Relaxed point defects in Ca2InRh2 (Immm)

Each is one defect in a periodic cell, named by the atoms that it adds and removes. Nearby atoms may have rearranged, and its site needn't be the most stable one. Unless it was free, the lattice is the bulk crystal's, which may come from another functional.

One Ca vacancy (Ca23In12Rh24), relaxed in r2SCAN:
59
Lattice="0 -5.875 8.7826 0 0 17.5652 -12.7445 0 0" pbc="T T T"
In -10.687 0 0.04
In -6.372 0 0.003
In -2.057 0 0.04
Ca -8.493 0 2.611
Ca -4.252 0 2.611
In 0 -2.9 4.397
Rh -10.595 -1.292 4.425
Rh -6.372 -1.294 4.381
Rh -2.15 -1.292 4.425
Ca 0 0 6.113
Ca -8.499 0 6.182
Ca -4.245 0 6.182
Ca -10.609 -2.928 6.97
Ca -6.372 -2.941 7.005
Ca -2.136 -2.928 6.97
Rh 0 -4.183 8.63
Rh 0 -1.615 8.745
Rh -8.526 -4.245 8.807
Rh -4.218 -4.245 8.807
Rh -8.495 -1.664 8.801
Rh -4.249 -1.664 8.801
In -10.608 0 8.787
In -6.372 0 8.79
In -2.136 0 8.787
Ca -10.702 -3.02 10.569
Ca -2.043 -3.02 10.569
Ca -6.372 -2.938 10.576
Ca -8.514 0 11.385
Ca -4.23 0 11.385
Ca 0 0 11.362
Rh -10.635 -1.294 13.135
Rh -2.109 -1.294 13.135
Rh -10.595 -4.583 13.207
Rh -6.372 -4.581 13.164
Rh -2.15 -4.583 13.207
In 0 -2.975 13.18
In -8.5 -2.941 13.165
In -4.245 -2.941 13.165
Rh -6.372 -1.287 13.19
Ca 0 0 14.928
Ca -8.519 0 14.965
Ca -4.225 0 14.965
Ca -10.609 -2.947 15.753
Ca -6.372 -2.934 15.788
Ca -2.136 -2.947 15.753
Rh 0 -1.692 17.413
Rh 0 -4.26 17.528
Rh -8.495 -4.211 17.583
Rh -4.249 -4.211 17.583
Rh -8.526 -1.63 17.589
Rh -4.218 -1.63 17.589
Ca -10.702 -2.855 19.352
Ca -6.372 -2.937 19.358
Ca -2.043 -2.855 19.352
Rh -10.635 -4.581 21.918
Rh -2.109 -4.581 21.918
In -8.5 -2.934 21.948
In -4.245 -2.934 21.948
Rh -6.372 -4.588 21.972
